Relaxed structures from a DFT study of these cases:
- an O vacancy near the interface of amorphous HfO2 on amorphous InGaZnO4
- an O vacancy with added F near the interface of amorphous HfO2 on amorphous InGaZnO4

They can include metastable forms and reference structures, such as a clean host or a free molecule. Learned potentials proposed many of the starting structures, and made any amorphous part.

A periodic cell (FGa20Hf40In20O160Zn20, charge -1), relaxed in r2SCAN:
261
Lattice="11 0 0 0 11 0 0 0 26.3517" pbc="T T T"
O 7.976 1.039 0.079
O 6.095 8.446 0.132
In 1.756 9.318 0.269
O 4.426 5.784 0.481
O 5.194 0.165 0.566
Ga 0.886 4.351 0.726
O 3.479 8.292 0.727
In 9.61 2.17 0.908
O 10.419 5.617 0.934
Zn 5.257 2.101 1.058
O 0.22 7.982 1.138
O 7.213 5.43 1.65
Zn 6.996 7.487 1.594
O 7.67 9.793 1.556
In 1.905 1.059 1.937
In 4.879 9.595 1.866
In 9.728 9.574 1.872
O 0.766 10.31 1.874
O 0.741 2.849 1.992
O 1.871 5.377 2
Zn 7.301 0.629 2.053
O 3.665 2.182 2.245
Ga 9.009 5.524 2.249
In 3.651 6.638 2.266
O 8.797 7.463 2.33
O 6.648 2.444 2.414
Ga 0.655 6.769 2.479
O 9.289 0.87 2.657
O 9.233 3.681 2.66
O 5.4 7.767 2.807
Zn 2.963 3.806 2.922
Zn 6.21 4.257 2.878
O 3.219 10.454 2.876
O 1.978 7.839 3.15
O 5.87 10.886 3.408
O 4.528 4.907 3.479
Ga 1.612 9.633 3.594
Zn 4.249 0.952 3.742
O 10.472 5.946 3.669
In 0.107 3.861 3.805
Zn 8.142 2.483 3.879
O 10.349 9.312 3.941
O 1.224 0.663 4.104
O 7.661 6.01 4.54
In 9.131 7.625 4.524
In 10.186 0.408 4.593
O 1.996 4.038 4.599
In 5.806 7.228 4.785
O 3.685 6.859 4.94
Ga 6.846 10.414 4.863
O 7.309 8.688 5.012
O 6.765 3.299 5.064
O 8.161 0.723 5.237
O 10.178 2.669 5.204
O 3.726 1.768 5.401
O 2.056 9.467 5.447
In 3.651 4.845 5.566
Ga 7.252 4.841 5.907
In 2.006 0.67 6.098
Zn 5.405 2.211 6.081
Ga 2.992 8.041 6.122
O 5.949 0.126 6.329
O 5.629 5.643 6.333
O 9.908 7.548 6.477
O 10.95 10.771 6.481
O 4.743 8.516 6.714
Zn 0.383 8.825 6.769
Ga 10.597 3.094 6.954
Ga 7.695 1.022 7.095
O 0.047 4.806 7.427
O 8.313 4.928 7.412
O 1.81 7.452 7.379
Ga 4.847 10.19 7.483
O 0.971 1.967 7.597
O 3.258 4.529 7.576
Ga 9.733 6.136 7.594
O 6.421 2.289 7.72
Zn 5.526 7.006 7.738
O 3.109 10.764 7.713
O 9.15 2.206 7.761
O 8.412 10.61 8.034
Zn 1.714 5.642 8.098
In 10.358 0.408 8.402
O 7.166 7.314 8.68
O 0.558 9.56 8.809
In 7.757 3.497 8.944
O 5.706 10.473 9.058
Zn 1.962 2.327 9.178
Ga 4.155 4.573 9.271
O 4.462 6.482 9.25
O 10.207 6.717 9.325
In 7.507 9.24 9.272
Ga 2.328 10.043 9.262
Zn 5.435 1.45 9.478
O 3.872 2.73 9.579
O 6.046 4.511 10.02
O 3.598 8.95 9.995
O 2.354 5.441 10.098
Ga 10.839 8.383 10.062
O 2.088 0.519 10.278
O 10.076 0.941 10.344
O 7.133 1.984 10.283
In 6.27 6.634 10.547
Ga 3.102 7.184 10.539
O 8.981 4.001 10.592
O 9.213 9.069 10.59
Ga 9.557 5.734 10.769
O 1.274 2.839 10.931
O 1.346 7.951 11.03
O 6.399 8.783 11.07
Ga 4.868 9.899 11.101
O 4.948 0.732 11.314
In 8.343 0.717 11.366
Zn 0.599 0.619 11.554
In 3.284 1.906 11.622
Ga 1.621 4.491 11.64
O 8.115 6.488 11.604
Zn 6.71 3.354 11.718
O 10.932 5.309 11.895
O 4.49 6.783 11.872
O 3.374 3.976 12.201
In 9.841 3.277 12.483
O 0.181 9.924 12.5
In 8.525 8.487 12.553
O 4.182 9.479 12.784
O 7.881 2.204 12.879
Ga 4.381 5.283 12.898
Ga 1.005 8.329 12.93
O 7.825 10.496 12.904
O 10.648 1.495 13.075
O 6.108 4.555 13.15
O 2.461 1.084 13.335
O 1.966 6.692 13.338
O 10.315 7.533 13.388
Zn 5.489 8.334 13.477
O 0.937 3.903 13.59
Zn 7.642 5.811 13.68
O 9.193 4.657 13.949
O 7.168 7.635 13.856
Zn 10.264 10.697 13.952
Hf 0.126 5.769 14.118
Zn 3.183 10.407 14.11
Hf 7.241 0.917 14.517
Hf 1.224 2.125 14.564
O 4.181 5.499 14.731
O 1.82 8.89 14.661
O 5.448 2.156 14.79
Hf 2.965 7.21 15.192
O 8.814 10.793 15.248
O 4.737 8.209 15.304
Hf 5.505 4.098 15.355
O 0.514 0.305 15.494
O 10.521 2.669 15.62
O 1.544 5.851 15.678
O 5.988 10.78 15.691
O 8.036 2.242 15.806
O 7.117 5.098 15.94
O 10.087 5.872 15.91
O 2.497 2.645 15.977
O 3.203 10.803 16.013
Hf 9.102 4.1 16.113
Hf 9.749 1.033 16.524
Hf 4.535 1.234 16.485
Hf 1.364 9.775 16.728
Hf 5.936 8.951 16.753
O 7.679 8.044 16.868
O 4.753 3.535 17.049
O 2.551 7.952 17.076
O 10.875 8.209 17.094
Hf 0.523 6.274 17.386
O 0.174 4.114 17.556
O 5.28 7.284 17.833
O 10.572 10.592 17.775
Hf 2.124 3.367 17.851
O 5.937 1.306 17.983
O 8.64 4.621 17.956
Hf 7.054 6.085 17.958
Hf 9.171 8.753 18.12
O 3.478 1.722 18.202
O 9.44 1.943 18.292
O 2.142 5.446 18.351
O 2.277 10.164 18.418
O 8.068 10.418 18.448
O 5.176 9.751 18.507
Hf 3.604 8.309 18.916
O 1.145 2.062 19.01
O 6.144 4.795 19.047
Hf 5.265 2.975 19.093
O 8.293 7.151 19.181
Hf 10.076 3.704 19.28
O 10.7 6.019 19.328
F 3.33 3.796 19.545
Hf 9.85 0.383 19.646
Hf 6.445 0.164 19.698
Hf 2.682 0.679 19.748
O 1.641 7.854 19.659
O 10.074 9.075 19.945
O 7 2.238 20.069
Hf 1.65 5.889 20.309
O 3.92 6.776 20.28
O 4.674 1.185 20.406
O 8.773 4.613 20.6
O 3.269 9.721 20.614
O 0.709 0.113 20.689
O 9.92 2.122 20.737
O 0.637 4.1 20.722
O 8.247 0.06 20.869
Hf 9.361 6.527 20.916
O 5.136 3.705 21.123
Hf 0.83 9.081 21.068
O 2.505 1.997 21.454
O 6.072 9.845 21.456
Hf 7.297 3.532 21.572
O 0.248 7.029 21.718
Hf 0.594 2.294 21.783
O 8.057 7.814 21.826
Hf 4.612 5.667 21.853
O 6.625 5.405 22.183
O 2.496 5.749 22.159
Hf 4.276 2.267 22.411
Hf 4.253 9.328 22.36
Hf 8.01 9.735 22.352
O 2.174 8.656 22.63
O 10.171 9.516 22.595
O 4.155 0.229 22.942
O 9.093 5.756 22.918
O 6.267 2.31 22.979
O 5.023 7.426 22.976
O 8.683 3.011 23.108
O 4.154 4.229 23.316
O 0.73 0.803 23.461
O 0.46 3.362 23.51
Hf 7.367 6.758 23.547
Hf 1.556 6.94 23.476
O 8.62 0.146 23.974
O 7.291 8.777 24.094
Hf 9.756 4.358 24.25
O 3.352 2.082 24.404
Hf 10.51 10.42 24.357
Hf 7.515 1.922 24.511
O 0.143 6 24.643
O 4.008 9.295 24.602
O 6.204 0.3 24.666
O 5.924 5.912 24.847
O 2.997 6.369 24.752
O 0.665 8.633 24.912
Hf 4.204 0.262 25.011
Hf 1.261 2.055 25.003
Hf 4.024 4.379 25.289
O 8.494 6.376 25.319
Hf 4.612 7.444 25.371
O 8.315 3.568 25.551
Hf 7.359 10.007 25.807
O 10.855 0.816 25.919
O 5.589 3.19 25.861
O 10.791 3.357 25.911
Hf 10.187 7.257 25.875
O 9.355 9.26 25.896
O 2.301 3.687 26.069
O 2.42 0.372 26.183
Zn 6.935 4.826 26.17

A periodic cell (FGa20Hf40In20O160Zn20, net moment 1 μB), relaxed in r2SCAN:
261
Lattice="11 0 0 0 11 0 0 0 26.3517" pbc="T T T"
O 7.891 1.024 0.078
O 6.064 8.397 0.114
In 1.738 9.317 0.262
O 5.184 0.099 0.51
O 4.385 5.714 0.473
Ga 0.873 4.363 0.731
O 3.444 8.271 0.733
In 9.524 2.204 0.886
Zn 5.245 2.042 1.013
O 10.387 5.622 0.95
O 0.208 7.984 1.139
Zn 6.98 7.495 1.604
O 7.617 9.775 1.576
O 7.186 5.427 1.689
In 1.884 1.059 1.922
In 4.851 9.575 1.858
In 9.699 9.594 1.87
O 0.748 10.312 1.866
O 0.759 2.863 2
O 1.845 5.38 2.011
Zn 7.274 0.61 2.071
O 3.665 2.166 2.211
Ga 8.985 5.525 2.28
In 3.633 6.612 2.252
O 8.79 7.468 2.313
O 6.635 2.436 2.365
Ga 0.637 6.778 2.484
O 9.266 0.877 2.645
O 9.226 3.678 2.665
O 5.373 7.752 2.805
Zn 2.941 3.782 2.907
Zn 6.177 4.223 2.88
O 3.204 10.453 2.859
O 1.966 7.834 3.165
O 5.848 10.88 3.414
O 4.505 4.882 3.478
Ga 1.609 9.629 3.589
Zn 4.23 0.953 3.724
O 10.457 5.95 3.68
Zn 8.139 2.465 3.848
In 0.106 3.866 3.801
O 10.332 9.321 3.937
O 1.231 0.644 4.104
O 7.673 6.009 4.525
In 9.131 7.632 4.525
In 10.195 0.412 4.59
O 1.994 4.01 4.605
In 5.801 7.207 4.773
Ga 6.845 10.399 4.849
O 6.774 3.286 5.032
O 3.682 6.829 4.951
O 7.301 8.673 5.012
O 8.171 0.701 5.231
O 10.203 2.654 5.204
O 3.739 1.759 5.398
O 2.063 9.451 5.452
In 3.657 4.811 5.558
Ga 7.272 4.827 5.878
In 2.026 0.652 6.094
Zn 5.431 2.184 6.059
Ga 2.998 8.02 6.123
O 5.974 0.105 6.333
O 5.647 5.614 6.323
O 9.924 7.551 6.48
O 10.966 10.767 6.487
O 4.757 8.482 6.716
Zn 0.403 8.823 6.761
Ga 10.637 3.08 6.944
Ga 7.73 0.999 7.085
O 0.079 4.791 7.434
O 8.349 4.914 7.375
O 1.829 7.445 7.405
Ga 4.876 10.156 7.471
O 1.004 1.951 7.612
O 3.285 4.508 7.583
Ga 9.768 6.123 7.577
O 6.454 2.271 7.695
Zn 5.551 6.972 7.728
O 3.146 10.751 7.71
O 9.189 2.188 7.754
Zn 1.747 5.625 8.093
O 8.451 10.62 8.075
In 10.405 0.411 8.413
O 7.202 7.27 8.673
O 0.604 9.56 8.827
In 7.797 3.487 8.896
O 5.744 10.418 9.049
Zn 2.008 2.3 9.185
In 7.552 9.193 9.241
Ga 4.197 4.541 9.263
O 4.507 6.453 9.261
O 10.252 6.701 9.319
Ga 2.381 10.022 9.255
Zn 5.487 1.405 9.439
O 3.925 2.692 9.572
O 6.096 4.486 9.996
O 3.635 8.919 10.005
O 2.404 5.401 10.115
Ga 10.894 8.359 10.054
O 7.179 1.964 10.236
O 2.164 0.491 10.291
O 10.138 0.955 10.37
In 6.327 6.595 10.543
Ga 3.148 7.152 10.529
O 9.014 3.986 10.561
O 9.269 9.066 10.582
Ga 9.621 5.708 10.757
O 1.321 2.789 10.959
O 1.384 7.893 11.046
O 6.475 8.753 11.074
Ga 4.926 9.851 11.097
O 5.051 0.678 11.303
In 8.354 0.656 11.28
Zn 0.662 0.593 11.552
In 3.391 1.855 11.597
O 8.18 6.454 11.604
Zn 6.801 3.355 11.659
Ga 1.698 4.44 11.651
O 10.98 5.235 11.899
O 4.542 6.76 11.883
O 3.47 3.927 12.179
In 9.915 3.229 12.407
In 8.559 8.454 12.522
O 0.294 9.915 12.529
O 7.987 2.184 12.8
O 4.241 9.418 12.783
Ga 4.443 5.249 12.888
Ga 1.061 8.29 12.935
O 7.981 10.493 12.909
O 10.753 1.499 13.14
O 6.204 4.56 13.096
O 2.605 1.026 13.329
O 2.006 6.661 13.401
O 10.369 7.495 13.363
Zn 5.504 8.217 13.458
O 1.091 3.894 13.593
Zn 7.772 5.802 13.711
O 7.218 7.615 13.846
O 9.312 4.58 13.966
Zn 10.336 10.661 13.957
Hf 0.166 5.726 14.115
Zn 3.249 10.324 14.118
Hf 7.405 0.936 14.445
Hf 1.341 2.084 14.473
O 5.604 2.132 14.642
O 4.248 5.438 14.736
O 1.869 8.836 14.714
Hf 5.69 4.092 15.231
Hf 2.965 7.114 15.261
O 4.758 8.113 15.332
O 8.937 10.836 15.28
O 0.638 0.277 15.497
O 6.1 10.824 15.622
O 8.24 2.31 15.692
O 1.553 5.716 15.745
O 10.852 2.727 15.792
O 7.218 5.189 15.849
O 2.706 2.461 15.943
O 10.091 5.952 15.894
O 3.381 10.717 16.024
Hf 9.203 4.136 16.172
Hf 4.607 1.293 16.298
Hf 9.899 1.082 16.54
Hf 5.879 9.066 16.681
Hf 1.37 9.724 16.716
O 5.058 3.381 16.904
O 7.571 8.09 16.865
O 2.476 7.865 17.131
O 10.849 8.235 17.116
Hf 0.494 6.307 17.421
Hf 1.752 3.278 17.578
O 10.847 4.223 17.601
O 10.519 10.577 17.768
Hf 7.073 6.14 17.917
O 5.614 1.157 18.017
O 8.443 4.622 17.967
O 5.182 7.535 18.015
Hf 9.117 8.804 18.127
O 9.308 1.965 18.259
O 1.95 5.18 18.371
O 2.339 10.265 18.351
O 8 10.435 18.509
O 0.932 1.834 18.634
O 5.219 9.743 18.555
O 3.299 2.518 18.657
O 5.922 4.968 18.904
Hf 5.248 3.054 19.03
Hf 3.509 8.493 19.09
O 8.244 7.193 19.164
Hf 9.841 3.736 19.346
O 10.593 6.06 19.352
Hf 9.775 0.414 19.622
Hf 2.55 0.835 19.729
O 1.679 7.774 19.741
Hf 6.396 0.2 19.819
O 10.055 9.104 19.928
O 6.947 2.296 19.991
F 3.516 5.366 20.058
O 4.59 1.183 20.412
Hf 1.466 5.772 20.368
O 8.604 4.68 20.618
O 3.002 9.925 20.648
O 0.617 0.199 20.685
O 9.804 2.144 20.738
O 0.488 4.018 20.692
O 4.29 7.692 20.79
O 8.212 0.113 20.905
O 5.037 3.707 21.035
Hf 9.267 6.599 20.97
Hf 0.801 9.13 21.104
O 2.354 2.128 21.378
O 6.036 9.955 21.504
Hf 7.159 3.555 21.613
O 0.148 7.058 21.747
Hf 4.519 5.75 21.805
O 7.952 7.86 21.829
Hf 0.441 2.233 21.867
O 6.51 5.423 22.168
O 2.425 5.916 22.165
Hf 4.182 9.224 22.303
Hf 4.172 2.249 22.357
Hf 7.96 9.782 22.398
O 10.134 9.563 22.596
O 2.091 8.702 22.658
O 4.033 0.217 22.889
O 6.149 2.295 22.939
O 8.994 5.784 22.926
O 8.522 3.083 23.164
O 4.087 4.277 23.249
O 5.042 7.422 23.192
O 0.671 0.816 23.476
O 0.337 3.376 23.522
Hf 1.466 7.001 23.541
Hf 7.258 6.771 23.578
O 8.569 0.189 23.989
O 7.32 8.78 24.127
O 3.283 2.113 24.348
Hf 9.656 4.399 24.306
Hf 10.428 10.442 24.399
O 6.14 0.271 24.607
Hf 7.36 1.961 24.562
O 3.93 9.279 24.597
O 0.047 6.023 24.659
O 2.909 6.368 24.776
Hf 4.136 0.242 24.932
O 5.878 5.811 24.872
O 0.592 8.643 24.931
Hf 1.212 2.08 25.027
Hf 4.018 4.336 25.234
O 8.431 6.329 25.339
Hf 4.558 7.408 25.368
O 8.284 3.54 25.648
O 5.585 3.07 25.75
Hf 7.271 10.014 25.827
O 10.796 0.842 25.932
O 10.759 3.385 25.928
Hf 10.11 7.267 25.919
O 9.3 9.279 25.936
O 2.275 3.691 26.05
O 2.375 0.395 26.152
Zn 6.916 4.843 26.217

A periodic cell (FGa20Hf40In20O160Zn20, charge -1), relaxed in r2SCAN:
261
Lattice="11 0 0 0 11 0 0 0 26.3517" pbc="T T T"
O 7.976 0.998 0.064
O 6.132 8.392 0.09
In 1.782 9.308 0.239
O 5.224 0.104 0.521
O 4.431 5.739 0.469
Ga 0.932 4.34 0.727
O 3.497 8.271 0.715
In 9.597 2.177 0.885
O 10.455 5.61 0.935
Zn 5.287 2.04 1.03
O 0.254 7.976 1.123
Zn 7.03 7.483 1.589
O 7.673 9.761 1.555
O 7.234 5.413 1.676
In 1.927 1.046 1.926
In 4.888 9.576 1.856
In 9.748 9.579 1.851
O 0.794 10.299 1.852
O 0.798 2.85 2.001
O 1.9 5.371 1.998
Zn 7.325 0.601 2.053
O 3.703 2.156 2.223
Ga 9.038 5.512 2.246
In 3.673 6.618 2.256
O 8.833 7.453 2.317
O 6.685 2.427 2.376
Ga 0.675 6.758 2.466
O 9.313 0.849 2.629
O 9.265 3.664 2.651
O 5.421 7.753 2.789
Zn 2.984 3.775 2.912
Zn 6.226 4.224 2.895
O 3.234 10.439 2.867
O 1.993 7.826 3.147
O 5.883 10.877 3.395
O 4.541 4.889 3.471
Ga 1.622 9.62 3.581
Zn 4.259 0.932 3.737
O 10.494 5.934 3.664
In 0.135 3.851 3.802
Zn 8.165 2.475 3.866
O 10.374 9.311 3.923
O 1.24 0.655 4.093
O 7.686 6.017 4.543
In 9.158 7.624 4.512
In 10.204 0.403 4.58
O 2.023 4.024 4.594
In 5.832 7.231 4.773
O 3.712 6.86 4.926
Ga 6.864 10.415 4.851
O 6.772 3.31 5.027
O 7.334 8.692 4.995
O 8.176 0.731 5.218
O 10.194 2.662 5.198
O 3.738 1.752 5.392
O 2.069 9.465 5.438
In 3.672 4.848 5.552
Ga 7.267 4.84 5.897
In 2.014 0.665 6.092
Zn 5.416 2.214 6.063
Ga 3.012 8.041 6.107
O 5.964 0.134 6.309
O 5.645 5.643 6.323
O 9.927 7.549 6.469
O 10.961 10.769 6.473
O 4.76 8.526 6.698
Zn 0.404 8.824 6.763
Ga 10.605 3.088 6.949
Ga 7.704 1.027 7.085
O 0.057 4.803 7.411
O 8.322 4.929 7.405
O 1.829 7.446 7.363
Ga 4.86 10.201 7.466
O 0.978 1.962 7.598
O 3.272 4.511 7.56
Ga 9.746 6.134 7.582
O 6.432 2.302 7.697
Zn 5.539 7.011 7.723
O 3.119 10.767 7.714
O 9.157 2.208 7.76
O 8.424 10.61 8.014
Zn 1.729 5.633 8.07
In 10.366 0.404 8.398
O 7.162 7.326 8.683
O 0.578 9.562 8.804
In 7.752 3.505 8.937
O 5.72 10.493 9.033
Zn 1.966 2.329 9.181
O 4.443 6.498 9.214
Ga 4.162 4.581 9.255
O 10.207 6.713 9.316
In 7.503 9.257 9.263
Ga 2.346 10.059 9.274
Zn 5.416 1.437 9.486
O 3.873 2.739 9.598
O 6.04 4.534 10.004
Ga 10.844 8.38 10.043
O 3.599 8.972 10.045
O 2.346 5.435 10.073
O 2.079 0.531 10.287
O 10.062 0.935 10.341
O 7.104 2.006 10.281
In 6.244 6.662 10.546
Ga 3.09 7.185 10.517
O 8.976 4.006 10.592
O 9.222 9.069 10.575
Ga 9.548 5.742 10.765
O 1.261 2.84 10.933
O 1.338 7.948 11.028
O 6.41 8.8 11.063
Ga 4.869 9.878 11.18
O 4.925 0.718 11.328
In 8.325 0.75 11.363
Zn 0.581 0.636 11.558
In 3.274 1.919 11.638
Ga 1.608 4.5 11.612
O 8.1 6.493 11.594
Zn 6.682 3.387 11.707
O 4.457 6.783 11.826
O 10.931 5.324 11.893
O 3.338 3.993 12.232
In 9.822 3.302 12.496
In 8.521 8.501 12.524
O 0.188 9.942 12.52
O 7.85 2.233 12.876
Ga 4.338 5.33 12.9
Ga 1 8.335 12.931
O 4.231 9.494 12.887
O 7.787 10.514 12.884
O 10.612 1.507 13.083
O 6.067 4.576 13.143
O 2.433 1.106 13.352
O 1.971 6.72 13.358
O 10.313 7.544 13.388
O 0.895 3.908 13.604
Zn 7.599 5.832 13.64
Zn 5.56 8.482 13.718
O 9.162 4.7 13.939
O 7.2 7.664 13.859
Zn 10.233 10.703 13.953
Hf 0.146 5.788 14.124
Zn 3.15 10.44 14.143
Hf 7.186 0.929 14.492
Hf 1.183 2.138 14.579
O 4.181 5.554 14.737
O 1.813 8.915 14.678
O 5.394 2.159 14.787
Hf 2.997 7.275 15.235
O 8.762 10.815 15.226
Hf 5.453 4.105 15.351
O 0.453 0.33 15.526
O 4.766 8.257 15.478
O 10.474 2.719 15.631
O 1.573 5.872 15.688
O 5.952 10.79 15.689
O 7.99 2.256 15.787
O 7.067 5.089 15.936
O 10.117 5.853 15.925
O 2.439 2.673 15.998
O 3.128 10.835 16.049
Hf 9.034 4.144 16.068
Hf 9.674 1.079 16.497
Hf 4.508 1.229 16.499
Hf 1.311 9.773 16.733
O 7.702 7.872 16.828
Hf 6.063 9.055 16.945
O 4.702 3.544 17.049
O 2.499 7.948 17.113
O 10.845 8.198 17.089
Hf 0.561 6.295 17.38
O 0.177 4.12 17.623
O 10.352 10.562 17.739
Hf 2.084 3.342 17.878
O 8.595 4.604 17.945
O 5.937 1.36 17.974
Hf 7.042 6.103 17.968
O 5.323 7.407 17.979
Hf 9.114 8.704 18.108
O 3.448 1.716 18.212
O 7.598 10.077 18.227
O 9.367 1.895 18.315
O 2.145 5.447 18.422
O 4.968 9.915 18.516
O 2.094 10.18 18.468
O 1.061 1.982 18.985
O 6.046 4.844 19.046
Hf 3.628 8.386 18.984
Hf 5.242 2.998 19.099
O 8.267 7.144 19.222
Hf 9.999 3.663 19.269
O 10.644 6.039 19.325
F 3.294 3.766 19.575
Hf 6.422 0.182 19.664
Hf 10.018 0.383 19.655
O 1.743 7.774 19.741
Hf 2.673 0.686 19.776
O 10.15 9.111 19.881
O 6.987 2.244 20.08
Hf 1.485 5.798 20.324
O 4.66 1.217 20.412
O 8.739 4.596 20.6
O 4.331 7.364 20.625
O 3.162 9.802 20.642
O 8.297 10.951 20.648
O 0.55 4.047 20.731
O 0.734 0.135 20.782
O 9.89 2.095 20.773
Hf 9.32 6.507 20.947
O 5.14 3.737 21.13
Hf 0.885 9.063 21.064
O 2.478 2.039 21.442
O 6.096 9.893 21.448
Hf 7.276 3.523 21.596
O 0.225 7.012 21.727
Hf 0.564 2.246 21.833
Hf 4.689 5.739 21.848
O 8.058 7.827 21.832
O 2.565 5.819 22.032
O 6.664 5.424 22.187
Hf 4.282 9.223 22.29
Hf 8.033 9.759 22.302
Hf 4.268 2.255 22.391
O 2.195 8.619 22.635
O 10.186 9.537 22.564
O 4.136 0.173 22.888
O 9.101 5.757 22.94
O 6.252 2.284 22.968
O 5.124 7.396 23.142
O 8.645 3.044 23.154
O 4.168 4.256 23.3
O 0.743 0.796 23.476
O 0.453 3.357 23.524
Hf 1.579 6.912 23.464
Hf 7.38 6.771 23.592
O 8.635 0.187 23.916
O 7.387 8.796 24.076
Hf 9.761 4.358 24.286
Hf 10.492 10.422 24.349
O 3.374 2.069 24.37
Hf 7.478 1.929 24.538
O 6.212 0.267 24.628
O 0.164 5.988 24.642
O 4.015 9.248 24.573
O 3.011 6.325 24.719
Hf 4.212 0.211 24.94
O 5.971 5.835 24.881
O 0.672 8.616 24.887
Hf 1.284 2.041 25.021
Hf 4.076 4.329 25.267
O 8.523 6.352 25.341
Hf 4.631 7.396 25.366
O 8.362 3.529 25.627
O 5.65 3.105 25.806
Hf 7.351 9.99 25.801
O 10.859 0.812 25.918
O 10.832 3.352 25.923
Hf 10.215 7.257 25.872
O 9.373 9.268 25.898
O 2.342 3.659 26.064
O 2.44 0.364 26.152
Zn 6.97 4.793 26.209
